Relaxed surfaces of HfFeNi4 (F-43m)

Miller indices refer to the conventional cell with roughly a = 6.7 Å. A slab's termination, or an adsorbate's site, needn't be the most stable one. Unless it was free, the lattice is the bulk crystal's, which may come from another functional.

A (111) slab (3 Fe, 3 Hf and 12 Ni atoms, net moment 12.9 μB), relaxed in r2SCAN with the first 6 atoms held:
18
Lattice="4.7195 0 0 -2.3597 4.0872 0 0 0 25.1192" pbc="T T F"
Fe 0 0 11.353
Ni 2.36 1.362 11.823
Hf 0 2.725 12.317
Ni 1.17 0.676 13.766
Ni 3.549 0.676 13.766
Ni 2.36 2.736 13.766
Fe 2.36 1.362 7.798
Ni 0 2.725 7.88
Hf 0 0 8.561
Ni 2.36 0 9.894
Ni -1.18 2.043 9.894
Ni 1.18 2.043 9.894
Fe 0 2.725 15.162
Ni 0 0 15.664
Hf 2.36 1.362 16.167
Ni 0 1.383 17.517
Ni -1.162 3.396 17.517
Ni 1.162 3.396 17.517

A (111) slab (3 Fe, 3 Hf and 12 Ni atoms, net moment 13.4 μB), relaxed in r2SCAN with the first 6 atoms held:
18
Lattice="4.7195 0 0 -2.3597 4.0872 0 0 0 25.1114" pbc="T T F"
Ni 2.36 0.011 11.353
Ni 1.189 2.038 11.353
Ni 3.53 2.038 11.353
Fe 0 0 12.795
Ni 2.36 1.362 13.265
Hf 0 2.725 13.758
Ni 0 1.346 7.569
Ni -1.194 3.414 7.569
Ni 1.194 3.414 7.569
Fe 2.36 1.362 8.63
Ni 0 2.725 9.413
Hf 0 0 9.914
Ni 1.167 0.674 15.248
Ni 3.553 0.674 15.248
Ni 2.36 2.74 15.248
Fe 0 2.725 16.547
Ni 0 0 17.21
Hf 2.36 1.362 17.463

A (100) slab (8 Fe, 8 Hf and 32 Ni atoms, net moment 35.3 μB), relaxed in r2SCAN:
48
Lattice="6.6744 0 0 0 6.6744 0 0 0 28.3487" pbc="T T F"
Fe 5.006 1.669 7.871
Ni 2.619 1.014 8.343
Ni 0.718 2.323 8.343
Ni 5.661 4.055 8.343
Ni 4.351 5.957 8.343
Hf 3.252 3.423 9.23
Hf 0.085 6.589 9.23
Ni 0.804 4.142 9.925
Ni 2.533 5.87 9.925
Ni 4.164 0.827 10.047
Ni 5.847 2.51 10.047
Fe 1.669 1.669 10.843
Fe 5.006 5.006 10.843
Ni 2.504 4.17 11.637
Ni 0.833 5.841 11.637
Ni 5.845 0.829 11.704
Ni 4.166 2.508 11.704
Hf 0.02 3.357 12.53
Hf 3.317 6.655 12.53
Ni 0.851 0.806 13.328
Ni 2.486 2.531 13.328
Ni 4.143 4.188 13.328
Ni 5.868 5.824 13.328
Fe 5.006 1.669 14.149
Fe 1.669 5.006 14.2
Ni 2.531 0.851 15.02
Ni 0.806 2.486 15.02
Ni 5.824 4.143 15.02
Ni 4.188 5.868 15.02
Hf 6.655 0.02 15.818
Hf 3.357 3.317 15.818
Ni 0.829 4.166 16.645
Ni 2.508 5.845 16.645
Ni 4.17 0.833 16.712
Ni 5.841 2.504 16.712
Fe 1.669 1.669 17.506
Fe 5.006 5.006 17.506
Ni 2.51 4.164 18.302
Ni 0.827 5.847 18.302
Ni 5.87 0.804 18.424
Ni 4.142 2.533 18.424
Hf 3.423 0.085 19.118
Hf 6.589 3.252 19.118
Ni 1.014 0.718 20.006
Ni 2.323 2.619 20.006
Ni 4.055 4.351 20.006
Ni 5.957 5.661 20.006
Fe 1.669 5.006 20.477

A (110) slab (5 Fe, 5 Hf and 20 Ni atoms, net moment 21.7 μB), relaxed in r2SCAN with the first 12 atoms held:
30
Lattice="4.7195 0 0 0 6.6744 0 0 0 25.6283" pbc="T T F"
Hf 0 0 11.049
Fe 2.36 1.669 11.049
Ni 1.17 4.165 11.049
Ni 3.549 4.165 11.049
Ni 0 2.51 12.219
Ni 2.36 5.847 12.238
Ni 1.189 0.828 13.409
Ni 3.53 0.828 13.409
Hf 2.36 3.337 13.409
Fe 0 5.006 13.409
Ni 0 2.51 14.598
Ni 2.36 5.847 14.579
Ni 0 2.983 7.619
Ni 2.36 5.547 7.592
Ni 1.171 0.826 8.636
Ni 3.549 0.826 8.636
Fe 0 5.165 8.651
Hf 2.36 3.325 8.808
Ni 0 2.462 9.877
Ni 2.36 5.892 9.851
Hf 0 0.023 15.678
Fe 2.36 1.683 15.723
Ni 1.17 4.164 15.72
Ni 3.549 4.164 15.72
Ni 0 2.573 17.045
Ni 2.36 5.747 17.078
Fe 0 5.131 17.775
Hf 2.36 3.277 17.889
Ni 1.176 0.803 17.976
Ni 3.544 0.803 17.976

A (311) slab (12 Fe, 12 Hf and 48 Ni atoms, net moment 52.3 μB), relaxed in r2SCAN with the first 26 atoms held:
72
Lattice="4.7195 0 0 0 15.6528 0 0 0 27.0744" pbc="T T F"
Ni 2.36 0.723 11.525
Ni 0 8.549 11.525
Hf 0 4.269 12.281
Hf 2.36 12.095 12.281
Ni 2.36 2.84 12.523
Ni 1.189 6.756 12.539
Ni 3.53 6.756 12.539
Ni 0 10.667 12.523
Ni 1.17 14.583 12.539
Ni 3.549 14.583 12.539
Fe 0 1.423 12.785
Fe 2.36 9.249 12.785
Ni 2.36 4.992 13.537
Ni 0 12.818 13.537
Hf 2.36 0.711 14.294
Hf 0 8.538 14.294
Ni 2.36 7.109 14.535
Ni 0 14.936 14.535
Ni 1.17 3.199 14.551
Ni 3.549 3.199 14.551
Ni 1.189 11.025 14.551
Ni 3.53 11.025 14.551
Fe 0 5.692 14.797
Fe 2.36 13.518 14.797
Ni 0 1.434 15.55
Ni 2.36 9.261 15.55
Ni 0 0.073 7.696
Hf 2.36 3.599 8.431
Hf 0 11.419 8.435
Ni 0 2.148 8.468
Ni 1.217 6.276 8.544
Ni 3.503 6.276 8.544
Ni 2.36 9.628 8.505
Ni 1.16 13.916 8.554
Ni 3.559 13.916 8.554
Fe 2.36 0.64 8.717
Fe 0 8.546 8.927
Ni 0 4.382 9.393
Ni 2.36 12.05 9.397
Hf 0 0.058 10.302
Hf 2.36 7.838 10.376
Ni 1.186 2.547 10.497
Ni 3.533 2.547 10.497
Ni 0 6.383 10.522
Ni 1.174 10.317 10.499
Ni 3.546 10.317 10.499
Ni 2.36 14.157 10.518
Fe 0 12.821 10.75
Fe 2.36 4.977 10.781
Hf 2.36 4.973 16.255
Hf 0 12.773 16.254
Ni 2.36 11.399 16.534
Ni 0 3.615 16.551
Ni 1.166 7.456 16.571
Ni 3.554 7.456 16.571
Ni 1.197 15.244 16.589
Ni 3.522 15.244 16.589
Fe 2.36 2.121 16.824
Fe 0 9.934 16.796
Ni 0 5.771 17.718
Ni 2.36 13.448 17.704
Hf 0 1.41 18.218
Hf 2.36 9.246 18.169
Ni 1.214 3.926 18.521
Ni 3.506 3.926 18.521
Fe 2.36 6.32 18.538
Ni 0 8.096 18.532
Ni 1.122 11.592 18.507
Ni 3.597 11.592 18.507
Fe 0 14.147 18.54
Ni 2.36 15.628 18.611
Ni 2.36 2.097 19.343

A (331) slab (7 Fe, 7 Hf and 28 Ni atoms, net moment 30.6 μB), relaxed in r2SCAN with the first 16 atoms held:
42
Lattice="4.7195 0 0 2.3597 10.2859 0 0 0 25.5347" pbc="T T F"
Ni 2.36 0.004 11.126
Ni 3.549 5.136 11.138
Ni 5.89 5.136 11.138
Fe 2.36 2.707 11.711
Ni 2.36 7.046 11.91
Hf 4.719 1.083 12.094
Ni 4.719 3.794 12.657
Ni 3.53 8.926 12.669
Ni 5.909 8.926 12.669
Fe 4.719 6.496 13.242
Ni 2.36 0.55 13.441
Hf 2.36 4.872 13.625
Ni 1.189 2.43 14.201
Ni 3.53 2.43 14.201
Ni 2.36 7.583 14.188
Fe 0 0 14.773
Hf 2.36 10.284 7.833
Ni 4.719 2.998 8.113
Ni 3.546 7.837 8.21
Ni 5.893 7.837 8.21
Fe 4.719 5.463 8.848
Ni 4.719 9.721 8.829
Hf 2.36 3.733 9.131
Ni 2.36 6.37 9.49
Ni 1.187 1.365 9.589
Ni 3.533 1.365 9.589
Fe 2.36 9.187 10.223
Ni 4.719 3.243 10.4
Hf 4.719 7.581 10.625
Ni 4.719 4.382 14.963
Hf 4.719 8.696 15.083
Ni 2.36 1.091 15.711
Ni 3.539 6.219 15.839
Ni 5.9 6.219 15.839
Fe 2.36 3.983 16.31
Ni 2.36 8.205 16.524
Hf 4.719 2.166 16.571
Ni 3.545 10.073 17.219
Ni 5.894 10.073 17.219
Ni 4.719 4.623 17.271
Fe 4.719 7.681 17.442
Ni 2.36 2.078 17.809

A (211) slab (16 Fe, 16 Hf and 64 Ni atoms, net moment 69.5 μB), relaxed in r2SCAN with the first 28 atoms held:
96
Lattice="4.7195 0 0 0 23.1207 0 0 0 25.8992" pbc="T T F"
Ni 1.189 2.405 11.587
Ni 3.53 2.405 11.587
Ni 1.189 13.965 11.587
Ni 3.53 13.965 11.587
Ni 2.36 0.493 12.263
Fe 2.36 4.817 12.263
Ni 0 6.258 12.252
Hf 2.36 7.707 12.263
Ni 2.36 12.054 12.263
Fe 2.36 16.377 12.263
Ni 0 17.818 12.252
Hf 2.36 19.267 12.263
Ni 1.17 10.111 12.95
Ni 3.549 10.111 12.95
Ni 1.17 21.672 12.95
Ni 3.549 21.672 12.95
Fe 0 0.963 13.625
Ni 2.36 2.405 13.614
Hf 0 3.853 13.625
Ni 0 8.2 13.625
Fe 0 12.524 13.625
Ni 2.36 13.965 13.614
Hf 0 15.414 13.625
Ni 0 19.761 13.625
Ni 1.189 6.258 14.312
Ni 3.53 6.258 14.312
Ni 1.189 17.818 14.312
Ni 3.53 17.818 14.312
Ni 1.208 2.778 7.591
Ni 3.512 2.778 7.591
Ni 2.36 5.918 8.119
Ni 0 0.632 8.177
Ni 2.36 17.593 8.183
Fe 0 4.82 8.382
Hf 0 7.707 8.353
Ni 0 12.102 8.393
Hf 0 19.357 8.371
Fe 0 16.494 8.475
Ni 1.159 10.15 8.906
Ni 3.561 10.15 8.906
Ni 1.159 21.791 8.864
Ni 3.56 21.791 8.864
Fe 2.36 0.923 9.133
Ni 2.36 8.164 9.41
Ni 0 14.075 9.429
Ni 2.36 19.791 9.429
Ni 0 2.429 9.534
Fe 2.36 12.408 9.48
Hf 2.36 3.833 9.677
Hf 2.36 15.384 9.664
Ni 1.174 6.268 10.2
Ni 3.545 6.268 10.2
Ni 1.179 17.865 10.225
Ni 3.54 17.865 10.225
Hf 0 0.051 10.877
Ni 0 4.355 10.94
Fe 0 8.681 10.885
Ni 2.36 10.043 10.886
Hf 0 11.604 10.95
Ni 0 15.924 10.931
Fe 0 20.259 10.893
Ni 2.36 21.658 10.867
Hf 2.36 0.003 14.928
Hf 2.36 11.546 14.946
Ni 2.36 4.334 14.962
Fe 2.36 8.647 14.995
Ni 0 10.161 14.988
Ni 2.36 15.898 14.969
Fe 2.36 20.233 14.982
Ni 0 21.71 14.991
Ni 1.164 2.374 15.676
Ni 3.556 2.374 15.676
Ni 1.168 13.948 15.688
Ni 3.551 13.948 15.688
Fe 0 16.341 16.205
Fe 0 4.791 16.301
Ni 2.36 6.247 16.314
Hf 0 19.206 16.286
Hf 0 7.699 16.36
Ni 2.36 17.741 16.424
Ni 0 0.501 16.52
Ni 0 12.062 16.518
Ni 1.22 10.078 16.981
Ni 3.499 10.078 16.981
Ni 1.217 21.653 16.974
Ni 3.502 21.653 16.974
Fe 2.36 0.902 17.417
Fe 2.36 12.494 17.413
Hf 2.36 3.84 17.546
Hf 2.36 15.459 17.516
Ni 2.36 19.709 17.509
Ni 2.36 8.106 17.638
Ni 0 2.644 17.718
Ni 0 14.221 17.704
Ni 1.138 6.047 18.264
Ni 3.581 6.047 18.264

A (210) slab (14 Fe, 14 Hf and 56 Ni atoms, net moment 62.3 μB), relaxed in r2SCAN:
84
Lattice="6.6744 0 0 0 14.9243 0 0 0 25.447" pbc="T T F"
Fe 5.032 2.335 7.91
Ni 2.649 1.317 7.968
Ni 3.734 4.658 7.993
Ni 0.451 12.346 7.99
Ni 5.756 8.593 8.086
Hf 0.084 0.025 8.422
Hf 3.328 7.488 8.446
Ni 0.903 2.636 8.578
Ni 5.791 6.346 8.622
Ni 2.483 13.908 8.625
Ni 4.384 10.27 8.658
Fe 1.583 5.21 9.103
Fe 4.968 12.69 9.103
Ni 4.28 0.302 9.216
Ni 5.831 4.127 9.254
Ni 0.858 7.711 9.294
Ni 2.557 11.656 9.316
Hf 0.109 10.436 9.814
Hf 3.313 2.997 9.9
Ni 2.565 9.359 10.025
Ni 5.874 1.897 10.105
Ni 4.162 5.58 10.102
Ni 0.868 13.062 10.133
Fe 1.65 0.727 10.484
Fe 5.015 8.237 10.471
Ni 0.796 3.409 10.835
Ni 2.537 7.1 10.866
Ni 4.139 10.84 10.878
Ni 5.858 14.55 10.871
Hf 3.357 13.446 11.25
Hf 0.003 5.993 11.251
Ni 4.163 1.105 11.601
Ni 2.509 4.889 11.641
Ni 0.866 8.586 11.591
Ni 5.863 12.318 11.601
Fe 5.055 3.753 11.974
Fe 1.705 11.201 11.985
Ni 4.204 6.337 12.32
Ni 5.872 10.06 12.346
Ni 0.825 13.797 12.346
Ni 2.487 2.601 12.375
Hf 0.005 1.492 12.724
Hf 3.362 8.955 12.724
Ni 2.487 0.384 13.072
Ni 0.825 4.112 13.101
Ni 5.872 7.849 13.101
Ni 4.204 11.572 13.127
Fe 1.705 6.708 13.462
Fe 5.055 14.156 13.473
Ni 4.163 1.879 13.846
Ni 5.863 5.591 13.846
Ni 2.509 13.021 13.806
Ni 0.866 9.323 13.856
Hf 3.357 4.463 14.197
Hf 0.003 11.917 14.196
Ni 5.858 3.36 14.576
Ni 4.139 7.069 14.569
Ni 2.537 10.81 14.581
Ni 0.796 14.5 14.612
Fe 1.65 2.258 14.963
Fe 5.015 9.673 14.976
Ni 5.874 1.088 15.342
Ni 0.868 4.847 15.314
Ni 4.162 12.329 15.345
Ni 2.565 8.55 15.422
Hf 3.313 14.912 15.547
Hf 0.109 7.473 15.633
Ni 2.557 6.253 16.131
Ni 4.28 2.683 16.231
Ni 0.858 10.199 16.154
Ni 5.831 13.782 16.193
Fe 4.968 5.219 16.344
Fe 1.583 12.699 16.344
Ni 2.483 4.002 16.822
Ni 4.384 7.64 16.789
Ni 5.791 11.564 16.825
Ni 0.903 0.349 16.869
Hf 0.084 2.96 17.025
Hf 3.328 10.422 17.001
Ni 5.756 9.316 17.361
Fe 5.032 0.65 17.537
Ni 2.649 1.668 17.479
Ni 0.451 5.563 17.457
Ni 3.734 13.252 17.454
